Relaxed point defects in GaAl3O6 (R-3)

Each is one defect in a periodic cell, named by the atoms that it adds and removes. Nearby atoms may have rearranged, and its site needn't be the most stable one. Unless it was free, the lattice is the bulk crystal's, which may come from another functional.

One interstitial Li atom (Al24Ga8LiO48, charge -1), loosely relaxed in r2SCAN:
81
Lattice="-9.632 0 0 -4.816 -8.3415 0 -4.816 -2.7805 8.7443" pbc="T T T"
Al -12.042 -6.951 0.027
Al -7.226 -7.007 0.23
Al -9.683 -2.754 0.231
Al -4.769 -2.75 0.23
O -13.575 -6.846 1.049
O -6.54 -8.492 1.067
O -11.369 -8.33 1.05
O -8.883 -6.785 1.086
O -6.118 -5.861 1.136
O -11.187 -5.677 1.051
O -9.244 -4.287 1.135
O -4.135 -4.297 1.086
O -11.312 -2.603 1.068
O -6.317 -2.363 1.134
O -8.664 -1.43 1.088
O -3.827 -1.415 1.068
Ga -7.227 -4.171 1.68
Ga -9.634 -8.351 1.881
Ga -14.46 -8.337 1.881
Ga -12.035 -4.165 1.881
Li -12.041 -6.949 2.275
Al -2.41 -1.39 2.439
Al -4.84 -5.559 2.486
Al -9.621 -5.543 2.487
Al -7.217 -1.409 2.486
O -12.908 -8.327 3.311
O -8.133 -8.339 3.28
O -5.551 -7.073 3.294
O -10.416 -7.015 3.31
O -12.8 -5.512 3.31
O -7.963 -5.465 3.266
O -10.576 -4.17 3.294
O -5.735 -4.162 3.266
O -7.978 -2.885 3.265
O -3.161 -2.873 3.28
O -10.382 -1.3 3.281
O -5.55 -1.27 3.294
Al -7.223 -6.943 4.122
Al -9.629 -2.788 4.121
Al -4.826 -2.782 4.122
Al -7.226 -4.17 4.528
Al -14.449 -8.337 4.579
Al -9.639 -8.342 4.579
Al -12.044 -6.952 4.563
Al -12.039 -4.174 4.579
O -13.687 -9.837 5.403
O -8.874 -9.84 5.396
O -16.129 -8.251 5.397
O -11.229 -8.298 5.433
O -13.618 -6.982 5.433
O -8.721 -6.933 5.403
O -6.463 -5.651 5.408
O -11.283 -5.573 5.432
O -13.72 -4.082 5.404
O -8.891 -4.092 5.407
O -11.126 -2.762 5.396
O -6.328 -2.768 5.408
Al -16.859 -9.732 6.186
Al -12.029 -9.668 6.267
Al -14.401 -5.604 6.268
Al -9.697 -5.582 6.267
Ga -7.233 -6.922 6.801
Ga -9.605 -2.789 6.801
Ga -4.84 -2.801 6.801
O -15.41 -9.677 7.593
O -10.581 -9.7 7.647
O -7.998 -8.507 7.593
O -15.154 -6.84 7.647
O -10.389 -4.311 7.647
O -12.719 -2.671 7.593
O -12.874 -8.601 7.653
O -10.199 -6.845 7.655
O -8.171 -5.497 7.651
O -13.054 -5.408 7.655
O -5.602 -4.328 7.651
O -7.901 -2.687 7.65
Ga -12.042 -6.952 8.067
Al -14.513 -8.353 8.528
Al -9.593 -8.389 8.529
Al -7.226 -4.17 8.486
Al -12.021 -4.111 8.528

One interstitial Li atom (Al24Ga8LiO48, atomic moments summing to 0.8 μB), loosely relaxed in r2SCAN:
81
Lattice="-9.632 0 0 -4.816 -8.3415 0 -4.816 -2.7805 8.7443" pbc="T T T"
Al -12.042 -6.951 0.034
Al -7.245 -6.972 0.225
Al -9.643 -2.754 0.225
Al -4.791 -2.786 0.225
O -6.563 -8.454 1.087
O -11.376 -8.391 1.069
O -13.624 -6.806 1.069
O -8.889 -6.797 1.117
O -11.129 -5.653 1.07
O -6.247 -5.633 1.076
O -8.983 -4.29 1.075
O -4.12 -4.296 1.117
O -11.267 -2.602 1.088
O -6.451 -2.589 1.075
O -3.849 -1.454 1.088
O -8.671 -1.418 1.118
Ga -9.625 -8.368 1.889
Ga -14.478 -8.336 1.888
Ga -7.226 -4.17 1.851
Ga -12.024 -4.147 1.889
Li -12.042 -6.952 2.241
Al -9.611 -5.565 2.477
Al -4.825 -5.539 2.478
Al -7.242 -1.407 2.478
Al -2.41 -1.39 2.459
O -12.911 -8.306 3.319
O -8.145 -8.347 3.298
O -10.432 -7.028 3.318
O -5.561 -7.042 3.278
O -12.78 -5.52 3.318
O -7.967 -5.464 3.293
O -10.543 -4.176 3.277
O -5.735 -4.166 3.293
O -7.975 -2.884 3.292
O -3.149 -2.88 3.298
O -10.383 -1.286 3.299
O -5.573 -1.294 3.278
Al -7.225 -6.948 4.141
Al -9.632 -2.783 4.141
Al -4.822 -2.781 4.141
Al -12.043 -6.95 4.452
Al -14.451 -8.336 4.59
Al -9.639 -8.343 4.591
Al -12.038 -4.173 4.59
Al -7.227 -4.17 4.589
O -13.694 -9.837 5.409
O -8.883 -9.835 5.407
O -16.121 -8.245 5.407
O -8.719 -6.938 5.41
O -6.467 -5.655 5.426
O -11.268 -5.605 5.449
O -13.717 -4.077 5.41
O -8.893 -4.085 5.426
O -11.126 -2.772 5.408
O -6.322 -2.77 5.425
O -11.266 -8.292 5.453
O -13.596 -6.953 5.451
Al -16.859 -9.732 6.195
Al -12.05 -9.728 6.29
Al -14.443 -5.557 6.29
Al -9.635 -5.569 6.289
Ga -7.225 -6.933 6.835
Ga -9.619 -2.79 6.835
Ga -4.835 -2.79 6.834
Ga -12.041 -6.953 7.177
O -15.415 -9.678 7.612
O -7.993 -8.51 7.612
O -12.717 -2.666 7.613
O -10.584 -9.692 7.677
O -12.893 -8.67 7.676
O -15.144 -6.842 7.678
O -10.13 -6.83 7.676
O -8.151 -5.49 7.659
O -13.103 -5.357 7.675
O -10.396 -4.32 7.677
O -5.62 -4.314 7.659
O -7.905 -2.71 7.659
Al -14.469 -8.354 8.515
Al -9.614 -8.352 8.515
Al -7.226 -4.171 8.51
Al -12.043 -4.149 8.515

One interstitial Li atom (Al66Ga22LiO132, charge +1), relaxed in r2SCAN:
221
Lattice="9.632 -8.3415 0 -9.632 -2.7805 8.7443 -2.408 -9.7318 -8.7443" pbc="T T T"
O 3.082 -13.957 -7.677
O 0.822 -12.373 -7.678
O -1.427 -11.184 -7.657
Ga -0.026 -13.909 -6.859
Ga 4.836 -13.923 -6.858
Ga -2.409 -9.733 -6.851
Li 2.394 -12.514 -6.538
Al 2.404 -15.312 -6.27
Al 7.227 -15.295 -6.28
Al -0.016 -11.106 -6.27
O 3.908 -18.072 -5.441
O 1.661 -16.772 -5.432
O -0.739 -15.188 -5.44
O 4.06 -15.186 -5.441
O 1.546 -13.867 -5.429
O 6.3 -13.901 -5.44
O -0.731 -12.604 -5.441
O 4.014 -12.583 -5.427
O 1.665 -11.087 -5.429
O -3.155 -11.026 -5.441
O -0.908 -9.732 -5.432
O -3.15 -8.43 -5.438
O -0.756 -6.858 -5.436
Al -0.001 -16.684 -4.586
Al 4.82 -16.684 -4.59
Al -2.407 -12.511 -4.591
Al 7.226 -12.514 -4.586
Al -0.001 -8.339 -4.585
Al 2.409 -12.512 -4.365
Al 2.41 -18.073 -4.147
Al -0.006 -13.903 -4.142
Al 4.819 -13.908 -4.141
Al -2.41 -9.731 -4.145
Al 2.41 -9.726 -4.142
O 0.748 -17.979 -3.301
O -1.496 -16.674 -3.305
O 3.319 -16.674 -3.305
O 0.762 -15.38 -3.304
O -1.663 -13.811 -3.303
O 3.169 -13.812 -3.253
O -3.904 -12.507 -3.305
O 0.902 -12.521 -3.253
O 5.715 -12.504 -3.305
O -6.465 -11.216 -3.308
O -1.651 -11.218 -3.305
O 3.153 -11.202 -3.254
O 0.747 -9.652 -3.304
O -4.072 -9.641 -3.303
O 5.557 -9.643 -3.305
O -1.496 -8.339 -3.301
O 3.318 -8.336 -3.303
O -4.062 -7.048 -3.304
O 0.754 -7.05 -3.305
O -1.669 -5.473 -3.304
Al 0 -19.462 -2.464
Al -2.407 -15.293 -2.461
Al -4.812 -11.121 -2.463
Al -2.408 -6.954 -2.458
Al 2.408 -6.951 -2.461
Al 2.409 -15.303 -2.441
Al -0.009 -11.117 -2.44
Al 4.824 -11.116 -2.441
Ga -0.003 -16.684 -1.889
Ga -7.223 -12.501 -1.917
Ga -2.407 -12.513 -1.89
Ga -4.817 -8.343 -1.887
Ga 0 -8.339 -1.888
Ga 4.817 -8.341 -1.89
Ga -2.404 -4.172 -1.889
Ga 2.407 -12.512 -1.78
O -0.766 -18.24 -1.079
O -3.089 -16.571 -1.078
O 1.726 -16.57 -1.078
O -5.768 -15.226 -1.135
O -0.965 -15.242 -1.078
O -8.009 -14.067 -1.135
O -3.176 -14.068 -1.077
O 1.634 -14.076 -1.058
O -10.309 -12.401 -1.078
O -5.502 -12.406 -1.079
O -0.683 -12.399 -1.069
O 4.148 -12.399 -1.06
O -8.186 -11.075 -1.078
O -3.372 -11.074 -1.078
O 1.441 -11.06 -1.058
O 6.264 -11.07 -1.079
O -5.586 -9.9 -1.082
O -0.768 -9.895 -1.077
O 4.052 -9.892 -1.069
O 8.871 -9.894 -1.08
O -3.086 -8.228 -1.08
O 1.732 -8.227 -1.079
O 6.545 -8.226 -1.078
O -5.779 -6.904 -1.069
O -0.962 -6.899 -1.081
O 3.854 -6.899 -1.077
O -3.175 -5.725 -1.081
O 1.644 -5.723 -1.079
O -0.674 -4.058 -1.082
O 1.455 -2.733 -1.08
Al -2.405 -18.076 -0.232
Al -9.633 -13.901 -0.235
Al -4.813 -13.902 -0.234
Al -0.012 -13.905 -0.216
Al -7.226 -9.731 -0.23
Al -2.411 -9.731 -0.228
Al 2.411 -9.721 -0.216
Al 7.228 -9.731 -0.231
Al -4.809 -5.568 -0.219
Al 0 -5.563 -0.231
Al 4.817 -5.564 -0.234
Al -7.222 -15.293 0.022
Al -2.412 -15.296 0.231
Al 2.407 -15.298 0.245
Al -9.633 -11.125 0.23
Al -4.814 -11.121 0.225
Al -0.004 -11.119 0.244
Al 4.82 -11.118 0.243
Al -2.405 -6.952 0.231
Al 7.225 -6.954 0.224
Al 2.41 -6.947 0.231
Al -0.001 -2.778 0.224
O -3.85 -18.135 1.079
O -1.736 -16.798 1.085
O -4.064 -15.129 1.088
O 0.762 -15.133 1.088
O -6.31 -13.989 1.067
O -1.455 -13.957 1.087
O -8.947 -12.638 1.088
O -4.156 -12.635 1.087
O 0.674 -12.625 1.086
O -11.271 -10.962 1.084
O -6.452 -10.954 1.078
O -1.645 -10.957 1.085
O 3.176 -10.955 1.087
O -8.67 -9.791 1.086
O -3.855 -9.786 1.08
O 0.962 -9.778 1.089
O 5.785 -9.78 1.083
O -6.548 -8.458 1.086
O -1.73 -8.455 1.081
O 7.905 -8.453 1.08
O 3.089 -8.445 1.086
O -4.045 -6.787 1.082
O 0.772 -6.782 1.084
O 5.585 -6.768 1.087
O -6.262 -5.612 1.084
O -1.442 -5.612 1.081
O 3.379 -5.6 1.088
O -4.135 -4.282 1.085
O 0.672 -4.28 1.077
O -1.637 -2.613 1.079
Ga -0.004 -16.688 1.894
Ga -7.217 -12.487 1.886
Ga -2.411 -12.51 1.895
Ga 2.406 -12.512 1.898
Ga -4.814 -8.342 1.891
Ga -0.002 -8.338 1.894
Ga 4.82 -8.343 1.894
Ga -2.406 -4.168 1.89
Al -4.798 -13.899 2.474
Al -0.004 -13.906 2.466
Al -7.226 -9.729 2.464
Al -2.407 -9.735 2.462
Al 2.406 -9.73 2.467
Al -4.813 -5.561 2.46
Al -0.001 -5.563 2.462
Al -2.404 -1.388 2.462
O -0.748 -15.387 3.308
O -3.162 -13.812 3.311
O 1.65 -13.808 3.302
O -5.735 -12.528 3.303
O -0.914 -12.521 3.307
O -7.968 -11.228 3.305
O -3.158 -11.217 3.304
O 1.66 -11.211 3.306
O -5.572 -9.643 3.304
O -0.754 -9.637 3.306
O 4.063 -9.631 3.303
O -8.139 -8.351 3.305
O -3.316 -8.352 3.299
O 1.5 -8.344 3.309
O -5.562 -7.043 3.299
O -0.74 -7.041 3.303
O -3.157 -5.466 3.3
O -5.726 -4.175 3.3
O -0.902 -4.174 3.302
O -3.148 -2.866 3.299
Al -7.227 -6.953 4.138
Al -2.404 -6.954 4.137
Al -4.814 -2.776 4.137
Al -4.817 -11.123 4.153
Al -0.004 -11.123 4.151
Al -2.408 -12.511 4.597
Al -9.636 -8.343 4.596
Al -4.818 -8.349 4.583
Al 0.004 -8.343 4.594
Al -7.229 -4.164 4.585
Al -2.398 -4.168 4.582
O -1.659 -13.998 5.442
O 0.744 -12.423 5.44
O -1.5 -11.118 5.44
O -4.063 -9.828 5.44
O 0.754 -9.828 5.441
O -6.482 -8.256 5.431
O -1.662 -8.255 5.435
O -3.901 -6.952 5.413
O -8.726 -6.945 5.437
O -6.478 -5.658 5.414
O -1.648 -5.656 5.431
O -4.067 -4.073 5.413
O -6.315 -2.77 5.431
Al -4.816 -5.561 6.186
Al -2.408 -9.735 6.28
Al -9.636 -5.56 6.281
Ga 0.001 -11.121 6.848
Ga -7.234 -6.957 6.827
Ga -2.397 -6.957 6.826
O -5.484 -6.855 7.61
O -0.963 -9.679 7.661
O -3.175 -8.496 7.665

One interstitial B atom (Al24BGa8O48, charge +3), loosely relaxed in r2SCAN:
81
Lattice="-9.632 0 0 -4.816 -8.3415 0 -4.816 -2.7805 8.7443" pbc="T T T"
Al -7.22 -6.954 0.234
Al -12.051 -6.937 0.223
Al -9.604 -2.752 0.205
Al -4.801 -2.76 0.317
O -11.09 -5.555 1.008
O -8.887 -4.262 1.028
O -11.341 -8.397 1.127
O -6.544 -8.441 1.092
O -13.69 -6.769 1.081
O -8.887 -6.758 1.077
O -6.311 -5.603 1.118
O -4.174 -4.283 1.106
O -11.25 -2.602 1.05
O -6.43 -2.55 1.098
O -8.646 -1.436 1.069
O -3.819 -1.441 1.092
Ga -12.069 -4.126 1.847
Ga -7.171 -4.077 1.831
Ga -9.587 -8.355 1.852
Ga -14.446 -8.345 1.87
Al -9.687 -5.425 2.202
Al -4.82 -5.581 2.459
Al -7.23 -1.382 2.46
Al -2.398 -1.386 2.458
O -10.539 -4.109 3.202
O -12.964 -8.361 3.292
O -8.175 -8.354 3.329
O -5.567 -7.041 3.318
O -10.381 -6.926 3.346
O -12.773 -5.469 3.302
O -5.817 -4.246 3.316
O -7.963 -2.927 3.297
O -3.175 -2.875 3.273
O -10.391 -1.275 3.307
O -5.575 -1.304 3.312
O -8.428 -5.598 3.572
Al -12.132 -6.992 4.121
Al -4.823 -2.856 4.146
Al -9.631 -2.759 4.133
Al -7.182 -7.025 4.168
B -9.649 -6.163 4.365
Al -12.013 -4.12 4.507
Al -9.661 -8.561 4.628
Al -14.452 -8.358 4.589
Al -7.234 -4.137 4.668
O -10.873 -5.604 5.19
O -13.683 -9.821 5.429
O -11.304 -8.236 5.424
O -8.933 -6.954 5.366
O -13.476 -6.922 5.436
O -6.529 -5.695 5.439
O -13.669 -4.11 5.397
O -11.114 -2.786 5.419
O -6.286 -2.773 5.443
O -8.852 -9.895 5.46
O -16.142 -8.235 5.455
O -8.853 -4.054 5.521
Al -16.841 -9.759 6.288
Al -12.033 -9.75 6.291
Al -14.418 -5.542 6.26
Al -9.584 -5.451 6.534
Ga -9.611 -2.736 6.847
Ga -12.042 -7.017 6.904
Ga -7.127 -6.956 6.93
Ga -4.799 -2.774 6.874
O -15.418 -9.664 7.635
O -12.801 -8.541 7.649
O -8.007 -8.469 7.635
O -15.043 -6.821 7.634
O -12.92 -5.488 7.607
O -5.556 -4.339 7.637
O -10.586 -9.659 7.662
O -10.326 -6.797 7.683
O -8.153 -5.541 7.698
O -10.365 -4.285 7.716
O -12.703 -2.651 7.674
O -7.887 -2.666 7.674
Al -14.433 -8.353 8.42
Al -9.634 -8.331 8.516
Al -7.189 -4.155 8.52
Al -12.022 -4.136 8.517

One interstitial B atom (Al24BGa8O48, charge +1), loosely relaxed in r2SCAN:
81
Lattice="-9.632 0 0 -4.816 -8.3415 0 -4.816 -2.7805 8.7443" pbc="T T T"
B -10.417 -8.351 0.234
Al -7.165 -6.922 0.223
Al -12.192 -6.824 0.228
Al -9.663 -2.817 0.213
Al -4.804 -2.761 0.286
O -11.693 -8.403 0.955
O -6.525 -8.456 1.057
O -13.757 -6.756 1.077
O -11.077 -5.622 1.083
O -6.235 -5.548 1.054
O -4.114 -4.29 1.06
O -8.951 -4.225 1.101
O -11.218 -2.669 1.084
O -6.486 -2.578 1.078
O -3.677 -1.639 1.143
O -8.758 -1.478 1.069
O -8.647 -6.568 1.187
Ga -9.33 -8.309 1.834
Ga -14.453 -8.347 1.888
Ga -12.024 -4.18 1.9
Ga -7.227 -4.159 1.888
Al -9.59 -5.557 2.497
Al -4.814 -5.558 2.455
Al -2.35 -1.462 2.455
Al -7.201 -1.395 2.465
O -12.943 -8.356 3.28
O -8.067 -8.376 3.292
O -5.551 -7.052 3.309
O -10.345 -7.032 3.311
O -12.777 -5.478 3.297
O -10.523 -4.188 3.32
O -5.71 -4.173 3.296
O -7.951 -2.869 3.313
O -3.107 -2.905 3.34
O -10.366 -1.305 3.311
O -5.555 -1.294 3.267
O -7.947 -5.44 3.361
Al -12.026 -6.964 4.111
Al -7.199 -6.962 4.141
Al -9.616 -2.788 4.091
Al -4.804 -2.781 4.114
Al -9.651 -8.361 4.516
Al -14.434 -8.348 4.588
Al -12.031 -4.18 4.598
Al -7.197 -4.18 4.587
O -13.672 -9.829 5.437
O -8.928 -9.832 5.375
O -11.285 -8.23 5.419
O -8.677 -7.023 5.403
O -13.518 -6.949 5.416
O -6.458 -5.688 5.442
O -13.707 -4.09 5.425
O -8.89 -4.111 5.448
O -6.327 -2.777 5.435
O -16.074 -8.316 5.488
O -11.247 -5.619 5.48
O -11.103 -2.774 5.471
Al -16.966 -9.774 6.186
Al -9.549 -5.678 6.182
Al -12.013 -9.702 6.278
Al -14.434 -5.574 6.255
Ga -9.53 -2.788 6.716
Ga -12.042 -6.945 6.819
Ga -4.882 -2.799 6.814
Ga -7.181 -6.956 6.85
O -10.582 -9.639 7.633
O -12.799 -8.496 7.635
O -7.985 -8.501 7.634
O -10.315 -6.735 7.645
O -13.027 -5.523 7.626
O -8.225 -5.492 7.608
O -5.597 -4.372 7.637
O -12.785 -2.635 7.57
O -15.11 -6.901 7.668
O -7.875 -2.667 7.667
O -15.294 -9.924 7.996
O -10.42 -3.987 8.013
Al -9.663 -8.279 8.497
Al -12.257 -4.172 8.505
Al -7.212 -4.194 8.522
Al -14.37 -8.333 8.615

One interstitial B atom (Al24BGa8O48, charge +2, atomic moments summing to 0.7 μB), loosely relaxed in r2SCAN:
81
Lattice="-9.632 0 0 -4.816 -8.3415 0 -4.816 -2.7805 8.7443" pbc="T T T"
Al -12.023 -6.938 0.245
Al -7.208 -6.947 0.241
Al -9.601 -2.762 0.219
Al -4.803 -2.781 0.301
O -11.338 -8.43 1.11
O -6.542 -8.444 1.089
O -13.659 -6.779 1.082
O -8.866 -6.766 1.117
O -11.046 -5.588 1.09
O -6.235 -5.605 1.062
O -8.894 -4.253 1.05
O -4.125 -4.284 1.084
O -11.251 -2.6 1.054
O -6.441 -2.597 1.086
O -8.649 -1.436 1.062
O -3.824 -1.45 1.079
Ga -9.595 -8.361 1.846
Ga -14.443 -8.344 1.873
Ga -7.159 -4.158 1.885
Ga -12.032 -4.142 1.857
Al -4.798 -5.564 2.448
Al -9.555 -5.395 2.378
Al -7.227 -1.406 2.452
Al -2.404 -1.385 2.461
O -10.554 -4.057 3.229
O -12.995 -8.399 3.29
O -8.185 -8.334 3.308
O -5.539 -7.044 3.305
O -12.778 -5.47 3.315
O -7.89 -5.447 3.251
O -5.7 -4.19 3.305
O -7.958 -2.875 3.309
O -3.166 -2.86 3.287
O -10.41 -1.274 3.322
O -5.571 -1.324 3.297
O -10.513 -7.097 3.4
Al -12.232 -7.03 4.131
Al -7.197 -6.942 4.091
Al -4.813 -2.83 4.147
Al -9.618 -2.75 4.149
B -9.99 -6.165 4.394
Al -12.034 -4.106 4.524
Al -9.695 -8.52 4.589
Al -14.509 -8.364 4.596
Al -7.217 -4.167 4.59
O -8.984 -6.837 5.248
O -11.081 -5.656 5.281
O -13.711 -9.814 5.449
O -16.192 -8.212 5.439
O -13.536 -6.952 5.443
O -13.667 -4.094 5.425
O -11.127 -2.771 5.446
O -6.297 -2.788 5.441
O -8.873 -9.857 5.452
O -11.336 -8.267 5.456
O -6.504 -5.687 5.453
O -8.866 -4.064 5.465
Al -12.044 -9.769 6.299
Al -16.864 -9.738 6.298
Al -14.422 -5.543 6.273
Al -9.56 -5.448 6.486
Ga -12.032 -7.02 6.903
Ga -7.108 -6.947 6.915
Ga -4.8 -2.78 6.864
Ga -9.626 -2.731 6.853
O -7.99 -8.462 7.636
O -12.931 -5.501 7.609
O -5.554 -4.342 7.647
O -10.581 -9.678 7.658
O -15.413 -9.649 7.663
O -12.803 -8.537 7.681
O -15.05 -6.832 7.666
O -10.293 -6.806 7.656
O -8.147 -5.534 7.672
O -10.366 -4.3 7.694
O -7.895 -2.673 7.675
O -12.7 -2.649 7.674
Al -14.426 -8.345 8.511
Al -9.62 -8.34 8.51
Al -12.024 -4.153 8.514
Al -7.188 -4.161 8.519

One interstitial Mg atom (Al24Ga8MgO48, charge +2), loosely relaxed in r2SCAN:
81
Lattice="-9.632 0 0 -4.816 -8.3415 0 -4.816 -2.7805 8.7443" pbc="T T T"
Al -7.238 -6.953 0.239
Al -9.631 -2.769 0.239
Al -4.811 -2.788 0.238
O -11.353 -8.368 1.035
O -13.617 -6.841 1.037
O -11.163 -5.643 1.035
O -6.583 -8.45 1.081
O -8.899 -6.783 1.106
O -6.248 -5.621 1.093
O -8.972 -4.292 1.093
O -4.129 -4.312 1.104
O -11.256 -2.588 1.082
O -6.459 -2.597 1.093
O -3.843 -1.473 1.082
O -8.653 -1.417 1.106
Ga -14.52 -8.365 1.867
Ga -9.582 -8.39 1.868
Ga -7.225 -4.17 1.891
Ga -12.029 -4.1 1.867
Mg -12.041 -6.951 2.204
Al -9.566 -5.538 2.491
Al -4.87 -5.516 2.489
Al -7.24 -1.458 2.49
Al -2.41 -1.39 2.46
O -12.879 -8.31 3.335
O -8.152 -8.339 3.293
O -10.444 -6.997 3.335
O -5.534 -7.048 3.284
O -12.799 -5.546 3.336
O -7.95 -5.466 3.308
O -10.561 -4.197 3.283
O -5.739 -4.151 3.307
O -7.985 -2.896 3.307
O -3.152 -2.889 3.293
O -10.373 -1.284 3.294
O -5.581 -1.268 3.284
Al -7.218 -6.949 4.143
Al -9.636 -2.789 4.143
Al -4.824 -2.775 4.143
Al -12.042 -6.951 4.51
Al -14.45 -8.344 4.597
Al -9.633 -8.338 4.598
Al -12.046 -4.17 4.597
Al -7.227 -4.17 4.613
O -13.681 -9.822 5.422
O -8.891 -9.839 5.389
O -16.12 -8.236 5.39
O -8.737 -6.934 5.423
O -6.466 -5.66 5.436
O -13.711 -4.096 5.423
O -8.898 -4.084 5.436
O -11.118 -2.777 5.39
O -6.318 -2.767 5.437
O -11.266 -8.251 5.522
O -13.559 -6.974 5.522
O -11.305 -5.627 5.522
Al -16.859 -9.732 6.116
Al -12.046 -9.746 6.304
Al -14.462 -5.551 6.304
Al -9.621 -5.556 6.304
Ga -7.221 -6.938 6.828
Ga -9.624 -2.789 6.828
Ga -4.831 -2.784 6.828
Ga -12.042 -6.952 7.037
O -15.392 -9.647 7.572
O -8.031 -8.505 7.572
O -12.701 -2.702 7.573
O -10.588 -9.696 7.683
O -12.811 -8.519 7.706
O -15.144 -6.838 7.684
O -10.299 -6.834 7.706
O -13.014 -5.501 7.705
O -8.185 -5.519 7.665
O -10.391 -4.32 7.683
O -5.578 -4.328 7.666
O -7.913 -2.666 7.666
Al -9.632 -8.352 8.512
Al -14.46 -8.338 8.513
Al -12.034 -4.165 8.512
Al -7.226 -4.171 8.496
Al -16.858 -9.731 8.637

One interstitial Mg atom (Al24Ga8MgO48), loosely relaxed in r2SCAN:
81
Lattice="-9.632 0 0 -4.816 -8.3415 0 -4.816 -2.7805 8.7443" pbc="T T T"
Al -7.263 -6.967 0.245
Al -9.635 -2.825 0.239
Al -4.826 -2.798 0.223
O -11.377 -8.385 1.039
O -13.453 -6.488 0.98
O -6.892 -8.484 1.094
O -8.932 -6.804 1.096
O -11.111 -5.635 1.064
O -6.26 -5.632 1.08
O -8.959 -4.348 1.081
O -4.157 -4.222 1.11
O -6.394 -2.651 1.097
O -11.271 -2.611 1.076
O -8.508 -1.745 1.114
O -3.92 -1.526 1.083
Ga -14.536 -8.403 1.439
Ga -9.591 -8.42 1.864
Ga -7.22 -4.171 1.89
Ga -12.064 -4.116 1.866
Mg -12.103 -6.999 2.21
Al -9.596 -5.559 2.472
Al -4.871 -5.572 2.461
Al -7.284 -1.471 2.506
Al -2.392 -1.382 2.475
O -8.187 -8.358 3.323
O -10.458 -7.016 3.332
O -12.794 -5.542 3.349
O -7.976 -5.483 3.306
O -10.564 -4.209 3.288
O -5.74 -4.181 3.317
O -7.976 -2.932 3.347
O -3.159 -2.896 3.31
O -5.599 -1.295 3.298
O -12.798 -8.336 3.441
O -5.569 -6.973 3.375
O -10.426 -1.349 3.353
Al -7.22 -6.957 4.134
Al -9.655 -2.797 4.144
Al -4.833 -2.797 4.147
Al -14.459 -8.35 4.447
Al -12.04 -6.99 4.511
Al -9.636 -8.359 4.593
Al -12.056 -4.191 4.589
Al -7.235 -4.185 4.609
O -8.903 -9.861 5.399
O -13.703 -9.836 5.416
O -16.118 -8.241 5.379
O -8.751 -6.937 5.413
O -13.718 -4.106 5.431
O -8.913 -4.105 5.433
O -11.143 -2.813 5.424
O -6.32 -2.785 5.448
O -13.558 -6.993 5.52
O -11.303 -5.647 5.505
O -6.486 -5.646 5.471
O -11.247 -8.266 5.557
Al -16.863 -9.725 6.106
Al -12.071 -9.769 6.293
Al -14.455 -5.573 6.292
Al -9.633 -5.569 6.295
Ga -7.213 -6.935 6.802
Ga -9.65 -2.801 6.812
Ga -4.839 -2.799 6.875
Ga -12.054 -6.986 7.018
O -8.02 -8.5 7.494
O -15.401 -9.656 7.577
O -13.019 -5.532 7.645
O -8.202 -5.531 7.648
O -12.706 -2.711 7.602
O -7.938 -2.684 7.616
O -10.603 -9.694 7.693
O -12.826 -8.543 7.703
O -15.148 -6.864 7.685
O -10.307 -6.843 7.681
O -5.601 -4.356 7.683
O -10.413 -4.337 7.67
Al -14.465 -8.362 8.521
Al -9.615 -8.327 8.504
Al -12.047 -4.216 8.539
Al -7.28 -4.181 8.515
Al -16.868 -9.698 8.64

One interstitial Mg atom (Al24Ga8MgO48, charge +1, atomic moments summing to 0.9 μB), loosely relaxed in r2SCAN:
81
Lattice="-9.632 0 0 -4.816 -8.3415 0 -4.816 -2.7805 8.7443" pbc="T T T"
Al -7.257 -6.966 0.233
Al -9.639 -2.803 0.231
Al -4.824 -2.802 0.231
O -11.365 -8.383 1.031
O -13.547 -6.686 0.985
O -11.146 -5.65 1.044
O -6.737 -8.48 1.073
O -8.917 -6.798 1.098
O -6.26 -5.635 1.083
O -8.974 -4.323 1.085
O -4.147 -4.284 1.102
O -11.269 -2.61 1.075
O -6.439 -2.628 1.093
O -8.59 -1.57 1.091
O -3.882 -1.507 1.082
Ga -14.555 -8.397 1.711
Ga -9.593 -8.409 1.863
Ga -7.229 -4.18 1.888
Ga -12.049 -4.117 1.864
Mg -12.076 -6.983 2.205
Al -9.585 -5.555 2.481
Al -4.876 -5.551 2.476
Al -7.265 -1.467 2.496
Al -2.417 -1.4 2.463
O -8.172 -8.356 3.303
O -10.452 -7.012 3.331
O -5.562 -7.011 3.34
O -12.802 -5.553 3.338
O -7.968 -5.48 3.306
O -10.569 -4.211 3.282
O -5.745 -4.172 3.308
O -7.988 -2.918 3.32
O -3.163 -2.903 3.297
O -10.413 -1.327 3.325
O -5.591 -1.291 3.287
O -12.817 -8.331 3.412
Al -7.226 -6.959 4.141
Al -9.652 -2.801 4.142
Al -4.834 -2.794 4.141
Al -14.455 -8.352 4.526
Al -12.042 -6.982 4.513
Al -9.639 -8.356 4.591
Al -12.057 -4.189 4.59
Al -7.237 -4.183 4.607
O -8.9 -9.857 5.39
O -13.698 -9.836 5.416
O -16.123 -8.246 5.384
O -8.75 -6.943 5.414
O -13.721 -4.109 5.424
O -8.91 -4.101 5.43
O -11.137 -2.805 5.405
O -6.324 -2.783 5.438
O -11.253 -8.266 5.546
O -13.562 -6.991 5.522
O -6.483 -5.656 5.454
O -11.307 -5.644 5.51
Al -16.865 -9.736 6.108
Al -12.063 -9.765 6.294
Al -14.463 -5.571 6.296
Al -9.631 -5.57 6.298
Ga -7.222 -6.943 6.811
Ga -9.642 -2.804 6.816
Ga -4.837 -2.799 6.843
Ga -12.05 -6.976 7.026
O -8.028 -8.508 7.528
O -15.401 -9.66 7.569
O -12.708 -2.715 7.582
O -7.933 -2.683 7.637
O -10.601 -9.708 7.687
O -12.824 -8.539 7.701
O -15.152 -6.859 7.681
O -10.307 -6.845 7.693
O -13.021 -5.526 7.673
O -8.199 -5.533 7.655
O -10.405 -4.337 7.673
O -5.593 -4.346 7.672
Al -14.468 -8.357 8.512
Al -9.627 -8.351 8.502
Al -12.044 -4.196 8.518
Al -7.256 -4.186 8.497
Al -16.866 -9.724 8.633
